Relaxed crystal structures

LiCrHfSe4 (P2/m), relaxed in r2SCAN:
{"group": "P2/m", "cell": {"a": 6.418, "b": 3.735, "c": 6.475, "beta": 90.02}, "sites": [["Li", "1a", 0, 0, 0], ["Cr", "1c", 0, 0, 0.5], ["Hf", "1h", 0.5, 0.5, 0.5], ["Se", "2m", 0.326, 0, 0.2649], ["Se", "2n", 0.1553, 0.5, 0.7278]]}

CrF2 (P21/c), relaxed in r2SCAN:
{"group": "P2_1/n", "cell": {"a": 4.732, "b": 4.663, "c": 3.58, "beta": 98.27}, "sites": [["Cr", "2a", 0, 0, 0], ["F", "4e", 0.2941, 0.303, 0.0495]]}

CuCrHfS4 (Imma), relaxed in r2SCAN:
{"group": "Imma", "cell": {"a": 7.209, "b": 7.182, "c": 10.09}, "sites": [["Cu", "4e", 0, 0.25, 0.1198], ["Cr", "4b", 0, 0, 0.5], ["Hf", "4d", 0.25, 0.25, 0.75], ["S", "8h", 0, -0.0027, 0.2576], ["S", "8i", 0.2699, 0.25, 0.0004]]}

CrHfN2 (I41/amd), relaxed in r2SCAN:
{"group": "I4_1/amd", "origin": 1, "cell": {"a": 4.423, "c": 8.641}, "sites": [["Cr", "4a", 0, 0, 0], ["Hf", "4b", 0, 0, 0.5], ["N", "8e", 0, 0, 0.2455]]}

MgCr2HfN4 (P2/m), relaxed in r2SCAN:
{"group": "P2/m", "cell": {"a": 5.249, "b": 3.056, "c": 5.206, "beta": 109.31}, "sites": [["Mg", "1a", 0, 0, 0], ["Hf", "1e", 0.5, 0.5, 0], ["Cr", "1f", 0, 0.5, 0.5], ["Cr", "1g", 0.5, 0, 0.5], ["N", "2m", 0.2469, 0, 0.7378], ["N", "2n", 0.7443, 0.5, 0.7364]]}

MgCr2HfN4 (P2/m), relaxed in HSE06:
{"group": "P2/m", "cell": {"a": 5.243, "b": 3.057, "c": 5.207, "beta": 109.27}, "sites": [["Mg", "1a", 0, 0, 0], ["Hf", "1e", 0.5, 0.5, 0], ["Cr", "1f", 0, 0.5, 0.5], ["Cr", "1g", 0.5, 0, 0.5], ["N", "2m", 0.2475, 0, 0.738], ["N", "2n", 0.7434, 0.5, 0.7357]]}

MgCr3HfN5 (Cm), relaxed in r2SCAN:
{"group": "Cm", "cell": {"a": 9.969, "b": 3.055, "c": 7.32, "beta": 119.09}, "sites": [["Cr", "2a", 0, 0, 0], ["Cr", "2a", 0.2009, 0, 0.7942], ["Cr", "2a", 0.7934, 0, 0.1742], ["Hf", "2a", 0.397, 0, 0.5863], ["Mg", "2a", 0.592, 0, 0.3788], ["N", "2a", 0.1997, 0, 0.2762], ["N", "2a", 0.3935, 0, 0.0741], ["N", "2a", 0.6012, 0, 0.8941], ["N", "2a", 0.7964, 0, 0.7007], ["N", "2a", -0.0053, 0, 0.4864]]}

Mn2CrHf2N5 (C2/m), relaxed in r2SCAN:
{"group": "I2/m", "cell": {"a": 6.944, "b": 4.372, "c": 7.128, "beta": 89.78}, "sites": [["Cr", "2a", 0, 0, 0], ["Hf", "4i", 0.4093, 0, 0.2034], ["Mn", "4i", 0.7987, 0, 0.3881], ["N", "2b", 0, 0.5, 0], ["N", "4i", 0.302, 0, 0.9126], ["N", "4i", 0.1015, 0, 0.277]]}

MgCr3HfN5 (P21/m), relaxed in r2SCAN:
{"group": "P2_1/m", "cell": {"a": 5.21, "b": 3.064, "c": 12.298, "beta": 98.63}, "sites": [["Cr", "2e", 0.2589, 0.25, 0.0064], ["Cr", "2e", 0.6509, 0.25, 0.1922], ["Cr", "2e", 0.1277, 0.75, 0.1885], ["Mg", "2e", 0.0474, 0.25, 0.3964], ["Hf", "2e", 0.5487, 0.75, 0.3897], ["N", "2e", 0.9411, 0.25, 0.0922], ["N", "2e", 0.4525, 0.75, 0.0979], ["N", "2e", 0.3387, 0.25, 0.285], ["N", "2e", 0.846, 0.75, 0.2872], ["N", "2e", 0.7393, 0.25, 0.4966]]}

MgCr3HfN5 (P-1), relaxed in r2SCAN:
{"group": "P-1", "cell": {"a": 5.228, "b": 6.005, "c": 6.737, "alpha": 102.05, "beta": 82.49, "gamma": 73.1}, "sites": [["Cr", "1a", 0, 0, 0], ["Cr", "1c", 0, 0.5, 0], ["Cr", "2i", 0.8003, 0.8987, 0.3985], ["Cr", "2i", 0.8038, 0.3994, 0.3984], ["Mg", "2i", 0.6032, 0.7995, 0.7974], ["Hf", "2i", 0.6025, 0.2923, 0.7927], ["N", "2i", 0.2871, 0.1536, 0.896], ["N", "2i", 0.2888, 0.6514, 0.8973], ["N", "2i", 0.0833, 0.0549, 0.3031], ["N", "2i", 0.0839, 0.5563, 0.3054], ["N", "2i", 0.4989, 0.2507, 0.4983]]}
